Relaxed surfaces of LaOBr (P4/nmm)

Miller indices refer to the conventional cell with roughly a = 4.2 Å, c = 7.5 Å. A slab's termination, or an adsorbate's site, needn't be the most stable one. Unless it was free, the lattice is the bulk crystal's, which may come from another functional.

A (001) slab (4 Br, 4 La and 4 O atoms), relaxed in r2SCAN:
12
Lattice="4.1422 0 0 0 4.1422 0 0 0 28.7501" pbc="T T F"
Br 3.107 3.107 7.745
La 1.036 1.036 9.35
O 3.107 1.036 10.548
O 1.036 3.107 10.548
La 3.107 3.107 11.748
Br 1.036 1.036 13.28
Br 3.107 3.107 15.47
La 1.036 1.036 17.002
O 3.107 1.036 18.202
O 1.036 3.107 18.202
La 3.107 3.107 19.4
Br 1.036 1.036 21.005
